Relaxed structures: R3m MoS2(0001) on F-43m AlP(110)

12 cells of MoS2(0001) on 5 of AlP(110), with [2-1-10] along [1-11]; the film is strained by +1.3% and −0.7% in the plane and +0.3% along its normal. The learned potential PET-MAD placed the film on the substrate, for up to three pairs of terminations. DFT then relaxed up to 6 Å on each side of the interface, with the rest of the substrate held and the rest of the film rigid, and the same atoms of each slab alone.

The interface (50 Al, 48 Mo, 50 P and 96 S atoms), relaxed in r2SCAN+rVV10:
244
Lattice="-7.7267 5.4636 0 -3.8633 -10.9272 0 0 0 56" pbc="T T F"
P -3.868 -9.705 6.751
P -7.732 -4.241 6.751
P -3.868 -4.241 6.751
P -7.732 1.223 6.751
P -3.868 1.223 6.751
Al -5.799 -8.601 7.359
Al -9.663 -3.137 7.359
Al -5.799 -3.137 7.359
Al -1.936 -3.137 7.359
Al -5.799 2.326 7.359
Al -3.864 -10.924 8.773
Al -7.728 -5.461 8.773
Al -3.864 -5.461 8.773
Al -7.728 0.003 8.773
Al -3.864 0.003 8.773
P -5.797 -6.829 8.868
P -9.66 -1.365 8.868
P -5.797 -1.365 8.868
P -1.934 -1.365 8.868
P -5.797 4.099 8.868
P -3.863 -9.585 10.766
Al -5.794 -8.21 10.805
P -7.727 -4.122 10.766
P -3.863 -4.122 10.766
Al -9.657 -2.747 10.805
Al -5.794 -2.747 10.805
Al -1.93 -2.747 10.805
P -7.727 1.342 10.766
P -3.863 1.342 10.766
Al -5.794 2.717 10.805
P -5.795 -6.83 12.713
Al -7.727 -5.464 12.713
Al -3.863 -5.464 12.713
P -9.658 -1.366 12.713
P -5.795 -1.366 12.713
P -1.932 -1.366 12.713
Al -7.727 0 12.713
Al -3.863 0 12.713
Al 0 0 12.713
P -5.795 4.098 12.713
P -3.863 -9.561 14.645
Al -5.795 -8.195 14.645
P -7.727 -4.098 14.645
P -3.863 -4.098 14.645
Al -9.658 -2.732 14.645
Al -5.795 -2.732 14.645
Al -1.932 -2.732 14.645
P -7.727 1.366 14.645
P -3.863 1.366 14.645
Al -5.795 2.732 14.645
P -5.795 -6.83 16.576
Al -7.727 -5.464 16.576
Al -3.863 -5.464 16.576
P -9.658 -1.366 16.576
P -5.795 -1.366 16.576
P -1.932 -1.366 16.576
Al -7.727 0 16.576
Al -3.863 0 16.576
Al 0 0 16.576
P -5.795 4.098 16.576
P -3.863 -9.561 18.508
Al -5.795 -8.195 18.508
P -7.727 -4.098 18.508
P -3.863 -4.098 18.508
Al -9.658 -2.732 18.508
Al -5.795 -2.732 18.508
Al -1.932 -2.732 18.508
P -7.727 1.366 18.508
P -3.863 1.366 18.508
Al -5.795 2.732 18.508
Al -7.727 -5.477 20.422
Al -3.865 -5.474 20.423
Al -7.725 -0.008 20.426
Al -3.862 -0.009 20.426
Al -7.727 5.454 20.426
P -5.795 -6.854 20.459
P -9.658 -1.384 20.451
P -5.793 -1.386 20.455
P -1.931 -1.387 20.457
P -5.796 4.075 20.459
P -3.864 -9.554 22.371
P -7.728 -4.086 22.358
P -3.861 -4.088 22.363
Al -9.658 -2.718 22.434
Al -5.796 -2.72 22.441
Al -1.93 -2.719 22.447
P -7.726 1.374 22.372
P -3.864 1.372 22.372
Al -5.796 -8.183 22.453
Al -5.795 2.745 22.452
Al -7.731 -5.829 23.896
Al -3.858 -5.84 23.894
Al -7.726 -0.378 23.906
Al -3.865 -0.383 23.903
Al -7.724 5.085 23.905
P -5.798 -6.951 24.464
P -9.655 -1.516 24.459
P -5.8 -1.514 24.464
P -1.931 -1.512 24.475
P -5.789 3.96 24.474
S -7.743 -3.046 27.644
S -7.428 0.142 27.643
S -4.515 1.503 27.648
S -5.479 -8.064 27.682
S -2.607 -6.682 27.683
S -8.057 -6.23 27.654
S -5.158 -4.867 27.662
S -10.649 -4.41 27.651
S -2.272 -3.504 27.663
S -4.825 -1.681 27.677
S -1.945 -0.303 27.683
S -7.115 3.329 27.657
Mo -4.737 -9.728 29.234
Mo -7.314 -7.908 29.208
Mo -4.424 -6.543 29.23
Mo -9.893 -6.088 29.2
Mo -6.993 -4.716 29.207
Mo -4.093 -3.354 29.224
Mo -9.569 -2.897 29.206
Mo -1.203 -1.989 29.219
Mo -6.669 -1.534 29.198
Mo -3.774 -0.164 29.226
Mo -9.25 0.287 29.217
Mo -6.351 1.657 29.198
S -7.414 0.141 30.75
S -5.496 -8.055 30.778
S -2.588 -6.692 30.77
S -8.066 -6.231 30.752
S -5.174 -4.863 30.769
S -10.626 -4.415 30.761
S -2.266 -3.505 30.771
S -7.74 -3.041 30.752
S -4.851 -1.679 30.768
S -1.947 -0.317 30.779
S -4.53 1.515 30.759
S -7.094 3.327 30.756
S -3.647 -8.182 33.845
S -6.222 -6.361 33.845
S -3.325 -4.995 33.845
S -8.798 -4.54 33.845
S -5.9 -3.174 33.845
S -3.003 -1.808 33.845
S -8.476 -1.353 33.845
S -5.578 0.013 33.845
S -2.681 1.379 33.845
S -8.154 1.834 33.845
S -5.256 3.2 33.845
S -7.832 5.021 33.845
Mo -5.475 -8.034 35.398
Mo -2.577 -6.668 35.398
Mo -8.05 -6.212 35.398
Mo -5.153 -4.846 35.398
Mo -10.626 -4.391 35.398
Mo -2.255 -3.481 35.398
Mo -7.728 -3.025 35.398
Mo -4.831 -1.659 35.398
Mo -1.933 -0.294 35.398
Mo -7.406 0.162 35.398
Mo -4.509 1.528 35.398
Mo -7.084 3.349 35.398
S -3.648 -8.181 36.95
S -6.223 -6.36 36.95
S -3.326 -4.994 36.95
S -8.799 -4.539 36.95
S -5.902 -3.173 36.95
S -3.004 -1.807 36.95
S -8.477 -1.352 36.95
S -5.58 0.014 36.95
S -2.682 1.38 36.95
S -8.155 1.835 36.95
S -5.258 3.201 36.95
S -7.833 5.022 36.95
S -4.72 -9.7 40.065
S -7.295 -7.879 40.065
S -4.398 -6.513 40.065
S -9.871 -6.058 40.065
S -6.974 -4.692 40.065
S -4.076 -3.326 40.065
S -9.549 -2.87 40.065
S -1.179 -1.96 40.065
S -6.652 -1.505 40.065
S -3.754 -0.139 40.065
S -9.227 0.317 40.065
S -6.33 1.683 40.065
Mo -3.65 -8.185 41.617
Mo -6.226 -6.364 41.617
Mo -3.328 -4.998 41.617
Mo -8.801 -4.543 41.617
Mo -5.904 -3.177 41.617
Mo -3.006 -1.811 41.617
Mo -8.479 -1.356 41.617
Mo -5.582 0.01 41.617
Mo -2.684 1.376 41.617
Mo -8.157 1.831 41.617
Mo -5.26 3.197 41.617
Mo -7.835 5.018 41.617
S -4.721 -9.699 43.17
S -7.297 -7.878 43.17
S -4.399 -6.512 43.17
S -9.872 -6.057 43.17
S -6.975 -4.691 43.17
S -4.077 -3.325 43.17
S -9.55 -2.87 43.17
S -1.18 -1.959 43.17
S -6.653 -1.504 43.17
S -3.755 -0.138 43.17
S -9.228 0.317 43.17
S -6.331 1.683 43.17
S -5.456 -8.026 46.203
S -2.559 -6.66 46.203
S -8.032 -6.205 46.203
S -5.134 -4.839 46.203
S -10.607 -4.384 46.203
S -2.237 -3.473 46.203
S -7.71 -3.018 46.203
S -4.812 -1.652 46.203
S -1.915 -0.286 46.203
S -7.388 0.169 46.203
S -4.49 1.535 46.203
S -7.066 3.356 46.203
Mo -4.709 -9.698 47.754
Mo -7.284 -7.876 47.754
Mo -4.387 -6.511 47.754
Mo -9.86 -6.055 47.754
Mo -6.962 -4.689 47.754
Mo -4.065 -3.323 47.754
Mo -9.538 -2.868 47.754
Mo -1.167 -1.958 47.754
Mo -6.64 -1.502 47.754
Mo -3.743 -0.136 47.754
Mo -9.216 0.319 47.754
Mo -6.318 1.685 47.754
S -5.457 -8.024 49.306
S -2.56 -6.658 49.306
S -8.033 -6.203 49.306
S -5.135 -4.837 49.306
S -10.608 -4.382 49.306
S -2.238 -3.471 49.306
S -7.711 -3.016 49.306
S -4.814 -1.65 49.306
S -1.916 -0.284 49.306
S -7.389 0.171 49.306
S -4.492 1.537 49.306
S -7.067 3.358 49.306

The strained slab of R3m MoS2(0001) alone (48 Mo and 96 S atoms), relaxed in r2SCAN+rVV10:
144
Lattice="-7.7267 5.4636 0 -3.8633 -10.9272 0 0 0 35.84" pbc="T T F"
S -5.485 -8.05 7.118
S -2.588 -6.685 7.118
S -8.06 -6.229 7.118
S -5.163 -4.863 7.118
S -10.636 -4.408 7.117
S -2.266 -3.498 7.118
S -7.738 -3.043 7.118
S -4.841 -1.677 7.118
S -1.944 -0.312 7.118
S -7.417 0.145 7.118
S -4.519 1.51 7.118
S -7.095 3.332 7.118
Mo -4.738 -9.725 8.67
Mo -7.314 -7.904 8.67
Mo -4.416 -6.538 8.67
Mo -9.889 -6.082 8.67
Mo -6.992 -4.717 8.67
Mo -4.094 -3.351 8.67
Mo -9.567 -2.895 8.67
Mo -1.197 -1.985 8.67
Mo -6.67 -1.529 8.67
Mo -3.772 -0.164 8.67
Mo -9.245 0.291 8.67
Mo -6.348 1.658 8.67
S -5.485 -8.049 10.222
S -2.588 -6.684 10.221
S -8.061 -6.229 10.221
S -5.164 -4.863 10.222
S -10.636 -4.407 10.221
S -2.265 -3.497 10.222
S -7.738 -3.041 10.221
S -4.842 -1.676 10.222
S -1.944 -0.309 10.221
S -7.417 0.145 10.222
S -4.519 1.512 10.222
S -7.095 3.333 10.221
S -3.657 -8.194 13.262
S -6.232 -6.373 13.262
S -3.335 -5.007 13.262
S -8.808 -4.552 13.262
S -5.91 -3.186 13.262
S -3.013 -1.82 13.262
S -8.486 -1.365 13.262
S -5.588 0.001 13.262
S -2.691 1.367 13.262
S -8.164 1.822 13.262
S -5.266 3.188 13.262
S -7.842 5.01 13.262
Mo -5.484 -8.046 14.815
Mo -2.587 -6.68 14.815
Mo -8.06 -6.224 14.815
Mo -5.163 -4.859 14.815
Mo -10.636 -4.403 14.815
Mo -2.265 -3.493 14.815
Mo -7.738 -3.037 14.815
Mo -4.841 -1.671 14.815
Mo -1.943 -0.306 14.815
Mo -7.416 0.15 14.815
Mo -4.519 1.516 14.815
Mo -7.094 3.337 14.815
S -3.658 -8.194 16.367
S -6.233 -6.372 16.367
S -3.336 -5.006 16.367
S -8.809 -4.551 16.367
S -5.912 -3.185 16.367
S -3.014 -1.819 16.367
S -8.487 -1.364 16.367
S -5.59 0.002 16.367
S -2.692 1.368 16.367
S -8.165 1.823 16.367
S -5.268 3.189 16.367
S -7.843 5.01 16.367
S -4.73 -9.712 19.482
S -7.305 -7.891 19.482
S -4.408 -6.525 19.482
S -9.881 -6.07 19.482
S -6.984 -4.704 19.482
S -4.086 -3.338 19.482
S -9.559 -2.882 19.482
S -1.188 -1.972 19.482
S -6.662 -1.517 19.482
S -3.764 -0.151 19.482
S -9.237 0.305 19.482
S -6.34 1.671 19.482
Mo -3.66 -8.197 21.034
Mo -6.236 -6.376 21.034
Mo -3.338 -5.01 21.034
Mo -8.811 -4.555 21.034
Mo -5.914 -3.189 21.034
Mo -3.016 -1.823 21.034
Mo -8.489 -1.368 21.034
Mo -5.592 -0.002 21.034
Mo -2.694 1.364 21.034
Mo -8.167 1.819 21.034
Mo -5.27 3.185 21.034
Mo -7.845 5.006 21.034
S -4.731 -9.711 22.587
S -7.307 -7.89 22.587
S -4.409 -6.524 22.587
S -9.882 -6.069 22.587
S -6.985 -4.703 22.587
S -4.087 -3.337 22.587
S -9.56 -2.882 22.587
S -1.19 -1.971 22.587
S -6.663 -1.516 22.587
S -3.765 -0.15 22.587
S -9.238 0.305 22.587
S -6.341 1.671 22.587
S -5.466 -8.038 25.619
S -2.569 -6.672 25.619
S -8.042 -6.217 25.619
S -5.144 -4.851 25.619
S -10.617 -4.396 25.619
S -2.247 -3.485 25.619
S -7.72 -3.03 25.619
S -4.822 -1.664 25.619
S -1.925 -0.298 25.619
S -7.398 0.157 25.619
S -4.5 1.523 25.619
S -7.076 3.344 25.619
Mo -4.719 -9.71 27.17
Mo -7.294 -7.888 27.17
Mo -4.397 -6.522 27.17
Mo -9.87 -6.067 27.17
Mo -6.972 -4.701 27.17
Mo -4.075 -3.335 27.17
Mo -9.548 -2.88 27.17
Mo -1.177 -1.97 27.17
Mo -6.65 -1.514 27.17
Mo -3.753 -0.148 27.17
Mo -9.226 0.307 27.17
Mo -6.328 1.673 27.17
S -5.467 -8.036 28.723
S -2.57 -6.67 28.723
S -8.043 -6.215 28.723
S -5.145 -4.849 28.723
S -10.619 -4.394 28.723
S -2.248 -3.483 28.723
S -7.721 -3.028 28.723
S -4.824 -1.662 28.723
S -1.926 -0.296 28.723
S -7.399 0.159 28.723
S -4.502 1.525 28.723
S -7.077 3.346 28.723
